Relaxed surfaces of GaVO4 (C2221)

Miller indices refer to the conventional cell with roughly a = 7.5 Å, b = 7.5 Å, c = 7.3 Å. A slab's termination, or an adsorbate's site, needn't be the most stable one. Unless it was free, the lattice is the bulk crystal's, which may come from another functional.

A (110) slab (8 Ga, 32 O and 8 V atoms), relaxed in r2SCAN with the first 20 atoms held:
48
Lattice="5.4133 7.4653 0 -5.4133 7.4653 0 0 0 24.0239" pbc="T T F"
V -1.664 7.465 9.095
V 3.749 7.465 9.095
O -3.294 7.021 9.335
O 2.119 7.021 9.335
O -0.679 6.135 9.484
O -0.679 13.6 9.484
Ga 1.048 5.599 9.716
Ga 1.048 13.064 9.716
O -1.278 8.795 10.081
O 4.136 8.795 10.081
O 1.278 5.063 11.444
O 1.278 12.528 11.444
Ga -1.048 1.866 11.809
Ga -1.048 9.332 11.809
O 0.679 2.402 12.042
O 0.679 9.868 12.042
O -2.119 3.289 12.191
O -2.119 10.754 12.191
V 1.664 3.733 12.431
V 1.664 11.198 12.431
O 1.265 5.029 6.194
O 1.264 12.493 6.194
O 0.855 2.321 6.684
O -1.944 3.475 6.675
O 0.856 9.785 6.684
O -1.944 10.939 6.674
Ga -0.868 2.117 6.915
Ga -0.867 9.582 6.915
V 1.766 3.801 7.054
V 1.766 11.266 7.054
O -1.431 7.974 7.461
O 3.982 7.974 7.461
O 1.52 4.153 8.742
O 1.518 11.618 8.742
O -1.522 7.885 12.783
O 3.891 7.887 12.784
O 1.433 4.242 14.065
O 1.434 11.707 14.065
V -1.759 7.536 14.473
V 3.654 7.534 14.474
Ga 0.876 5.851 14.613
Ga 0.878 13.317 14.613
O -0.847 6.056 14.84
O -0.847 13.518 14.836
O -3.46 7.208 14.864
O 1.954 7.206 14.865
O -1.252 8.764 15.329
O 4.163 8.76 15.332

A (110) slab with H2O added as an adsorbate (8 Ga, 2 H, 33 O and 8 V atoms), relaxed in r2SCAN with the first 14 atoms held:
51
Lattice="5.4133 7.4653 0 -5.4133 7.4653 0 0 0 24.0239" pbc="T T F"
O 1.265 5.029 6.193
O 1.264 12.493 6.193
O 0.855 2.321 6.684
O -1.944 3.475 6.675
O 0.856 9.785 6.684
O -1.944 10.939 6.673
Ga -0.868 2.117 6.915
Ga -0.867 9.582 6.914
V 1.766 3.801 7.053
V 1.766 11.266 7.053
O -1.431 7.974 7.46
O 3.982 7.974 7.46
O 1.52 4.153 8.742
O 1.518 11.618 8.742
V -1.649 7.442 9.091
V 3.75 7.446 9.097
O -0.707 6.061 9.338
O 2.124 7.035 9.39
O -3.281 7.059 9.403
O -0.696 13.548 9.357
Ga 1.03 5.597 9.684
Ga 1.045 13.077 9.677
O -1.1 8.699 10.091
O 4.239 8.696 10.138
O 1.047 5.116 11.456
O 1.088 12.643 11.47
Ga -1.146 9.343 11.816
O -2.319 10.741 11.784
Ga -1.196 1.878 11.867
O -2.296 3.344 11.868
O 0.475 2.489 12.287
O 0.493 10.027 12.256
V 1.584 3.788 12.362
V 1.591 11.313 12.396
O -1.663 7.991 12.884
O 3.587 8.068 12.976
O 1.774 4.314 13.985
O 1.704 11.86 14.042
Ga -4.278 5.978 14.648
V -1.541 7.555 14.567
V 3.737 7.59 14.648
O -0.59 6.084 14.711
O -0.601 13.647 14.692
Ga 1.125 5.69 14.983
O -3.167 7.207 15.225
O 2.223 7.037 15.359
O -0.907 8.744 15.402
O 4.344 8.797 15.497
H 1.297 3.594 16.364
O 0.826 4.422 16.541
H -0.112 4.179 16.566

A (110) slab with H2O added as an adsorbate (8 Ga, 2 H, 33 O and 8 V atoms), relaxed in r2SCAN with the first 14 atoms held:
51
Lattice="5.4133 7.4653 0 -5.4133 7.4653 0 0 0 24.0239" pbc="T T F"
O 1.265 5.029 6.193
O 1.264 12.493 6.193
O 0.855 2.321 6.684
O -1.944 3.475 6.675
O 0.856 9.785 6.684
O -1.944 10.939 6.673
Ga -0.868 2.117 6.915
Ga -0.867 9.582 6.914
V 1.766 3.801 7.053
V 1.766 11.266 7.053
O -1.431 7.974 7.46
O 3.982 7.974 7.46
O 1.52 4.153 8.742
O 1.518 11.618 8.742
V -1.624 7.495 9.107
V 3.801 7.477 9.107
O -3.234 7.048 9.427
O -0.628 13.6 9.393
O -0.612 6.181 9.457
O 2.192 7.041 9.464
Ga 1.098 5.601 9.722
Ga 1.094 13.069 9.713
O 4.308 8.801 10.046
O -1.178 8.867 10.009
O 1.17 5.036 11.499
O 1.134 12.602 11.492
Ga -1.184 1.83 11.823
Ga -1.101 9.257 11.81
O -2.242 3.311 11.946
O -2.296 10.655 12.072
O 0.534 9.957 12.189
O 0.505 2.46 12.284
V 1.61 11.253 12.412
V 1.585 3.732 12.466
O -1.606 7.759 12.647
O 3.654 7.867 12.721
O 1.621 11.769 14.056
O 1.618 4.283 14.222
V -1.622 7.51 14.391
V 3.691 7.515 14.451
Ga 1.007 13.372 14.6
O -0.734 13.51 14.663
O -0.637 6.134 14.772
H 1.923 3.63 14.879
O -3.294 7.21 14.943
O 2.107 7.185 15.069
O -1.111 8.846 15.084
O 4.344 8.763 15.19
Ga 1.01 5.813 15.428
O 1.292 4.881 16.914
H 0.497 4.471 17.267

A (110) slab with H2O added as an adsorbate (8 Ga, 2 H, 33 O and 8 V atoms), relaxed in r2SCAN with the first 14 atoms held:
51
Lattice="5.4133 7.4653 0 -5.4133 7.4653 0 0 0 24.0239" pbc="T T F"
O 1.265 5.029 6.193
O 1.264 12.493 6.193
O 0.855 2.321 6.684
O -1.944 3.475 6.675
O 0.856 9.785 6.684
O -1.944 10.939 6.673
Ga -0.868 2.117 6.915
Ga -0.867 9.582 6.914
V 1.766 3.801 7.053
V 1.766 11.266 7.053
O -1.431 7.974 7.46
O 3.982 7.974 7.46
O 1.52 4.153 8.742
O 1.518 11.618 8.742
V -1.647 7.445 9.091
V 3.752 7.444 9.097
O -0.703 6.066 9.341
O 2.128 7.033 9.393
O -3.278 7.06 9.407
O -0.693 13.547 9.355
Ga 1.032 5.596 9.687
Ga 1.048 13.079 9.676
O -1.098 8.706 10.085
O 4.243 8.694 10.139
O 1.049 5.114 11.459
O 1.086 12.644 11.47
Ga -1.144 9.343 11.812
O -2.323 10.736 11.79
Ga -1.199 1.878 11.865
O -2.3 3.344 11.854
O 0.469 2.49 12.29
O 0.491 10.028 12.261
V 1.582 3.785 12.366
V 1.592 11.313 12.392
O -1.662 7.983 12.87
O 3.578 8.075 12.979
O 1.769 4.311 13.991
O 1.72 11.861 14.038
Ga -4.264 5.981 14.637
V -1.535 7.564 14.557
V 3.749 7.587 14.645
O -0.58 6.098 14.714
O -0.587 13.645 14.662
Ga 1.133 5.694 14.986
O -3.158 7.211 15.22
O 2.242 7.029 15.367
O -0.901 8.762 15.377
O 4.366 8.785 15.497
H 1.217 3.562 16.291
O 0.829 4.416 16.54
H -0.121 4.249 16.617

A (110) slab with NH3 added as an adsorbate (8 Ga, 3 H, 1 N, 32 O and 8 V atoms), relaxed in r2SCAN with the first 14 atoms held:
52
Lattice="5.4133 7.4653 0 -5.4133 7.4653 0 0 0 24.0239" pbc="T T F"
O 1.265 5.029 6.193
O 1.264 12.493 6.193
O 0.855 2.321 6.684
O -1.944 3.475 6.675
O 0.856 9.785 6.684
O -1.944 10.939 6.673
Ga -0.868 2.117 6.915
Ga -0.867 9.582 6.914
V 1.766 3.801 7.053
V 1.766 11.266 7.053
O -1.431 7.974 7.46
O 3.982 7.974 7.46
O 1.52 4.153 8.742
O 1.518 11.618 8.742
V -1.627 7.495 9.107
V 3.8 7.474 9.107
O -3.238 7.051 9.423
O -0.631 13.596 9.393
O -0.617 6.179 9.454
O 2.19 7.039 9.461
Ga 1.094 5.601 9.72
Ga 1.093 13.07 9.711
O -1.18 8.862 10.015
O 4.306 8.794 10.051
O 1.163 5.037 11.495
O 1.147 12.607 11.492
Ga -1.171 1.83 11.826
Ga -1.099 9.268 11.811
O -2.231 3.31 11.947
O -2.284 10.674 12.07
O 0.544 9.959 12.175
O 0.52 2.452 12.277
V 1.62 11.252 12.406
V 1.59 3.735 12.461
O -1.604 7.786 12.674
O 3.668 7.873 12.74
O 1.623 11.761 14.053
O 1.607 4.287 14.208
V -1.611 7.499 14.411
V 3.696 7.505 14.464
Ga 1.011 13.367 14.59
O -0.731 13.495 14.677
O -0.627 6.114 14.751
H 1.909 3.663 14.894
O -3.286 7.192 14.962
O 2.116 7.174 15.088
O -1.085 8.806 15.146
O 4.353 8.736 15.226
Ga 1.004 5.806 15.455
N 1.29 4.762 16.928
H 0.461 4.395 17.375
H 1.891 5.16 17.636

A (110) slab with NH3 added as an adsorbate (8 Ga, 3 H, 1 N, 32 O and 8 V atoms), relaxed in r2SCAN with the first 14 atoms held:
52
Lattice="5.4133 7.4653 0 -5.4133 7.4653 0 0 0 24.0239" pbc="T T F"
O 1.265 5.029 6.193
O 1.264 12.493 6.193
O 0.855 2.321 6.684
O -1.944 3.475 6.675
O 0.856 9.785 6.684
O -1.944 10.939 6.673
Ga -0.868 2.117 6.915
Ga -0.867 9.582 6.914
V 1.766 3.801 7.053
V 1.766 11.266 7.053
O -1.431 7.974 7.46
O 3.982 7.974 7.46
O 1.52 4.153 8.742
O 1.518 11.618 8.742
V -1.657 7.429 9.085
V 3.741 7.435 9.093
O -0.73 6.033 9.305
O -0.711 13.53 9.344
O 2.111 7.033 9.374
O -3.293 7.062 9.394
Ga 1.011 5.599 9.669
Ga 1.034 13.079 9.668
O -1.086 8.655 10.11
O 4.234 8.663 10.159
O 1.011 5.132 11.443
O 1.084 12.654 11.465
O -2.357 10.743 11.684
O -2.332 3.316 11.835
Ga -1.176 9.359 11.808
Ga -1.208 1.869 11.879
O 0.448 2.507 12.299
V 1.573 3.798 12.325
O 0.451 10.056 12.274
V 1.577 11.319 12.387
O -1.708 8.064 12.937
O 3.594 8.083 13.031
O 1.835 4.322 13.933
O 1.734 11.867 14.032
O -0.495 6.121 14.617
V -1.474 7.567 14.591
Ga -4.197 5.989 14.667
V 3.779 7.6 14.694
O -0.515 13.692 14.718
Ga 1.183 5.641 15.011
O -3.059 7.152 15.32
O 2.299 6.983 15.418
O -0.815 8.725 15.456
O 4.36 8.818 15.553
H 0.251 3.622 16.231
N 0.911 4.336 16.548
H 1.78 3.852 16.759
H 0.55 4.737 17.407

A (110) slab (8 Ga, 32 O and 8 V atoms), relaxed in r2SCAN with the first 14 atoms held:
48
Lattice="5.4133 7.4653 0 -5.4133 7.4653 0 0 0 24.0239" pbc="T T F"
O 1.265 5.029 6.193
O 1.264 12.493 6.193
O 0.855 2.321 6.684
O -1.944 3.475 6.675
O 0.856 9.785 6.684
O -1.944 10.939 6.673
Ga -0.868 2.117 6.915
Ga -0.867 9.582 6.914
V 1.766 3.801 7.053
V 1.766 11.266 7.053
O -1.431 7.974 7.46
O 3.982 7.974 7.46
O 1.52 4.153 8.742
O 1.518 11.618 8.742
V -1.636 7.465 9.101
V 3.777 7.466 9.101
O -0.66 6.114 9.385
O -3.254 7.046 9.423
O 2.158 7.045 9.422
O -0.659 13.582 9.389
Ga 1.068 5.602 9.702
Ga 1.069 13.068 9.701
O -1.134 8.764 10.074
O 4.274 8.767 10.073
O 1.109 5.128 11.483
O 1.114 12.592 11.482
Ga -1.131 1.882 11.822
Ga -1.131 9.351 11.821
O -2.247 3.327 11.91
O -2.246 10.797 11.899
O 0.548 2.484 12.227
O 0.545 9.953 12.236
V 1.618 3.794 12.401
V 1.618 11.262 12.408
O -1.716 7.986 12.836
O 3.709 7.976 12.836
O 1.687 4.315 14.051
O 1.685 11.791 14.055
V -1.615 7.56 14.524
V 3.794 7.563 14.529
O -0.636 6.089 14.645
Ga 1.104 5.892 14.661
Ga 1.104 13.365 14.676
O -0.635 13.562 14.671
O -3.216 7.169 15.191
O 2.187 7.168 15.177
O -0.964 8.748 15.337
O 4.425 8.763 15.34
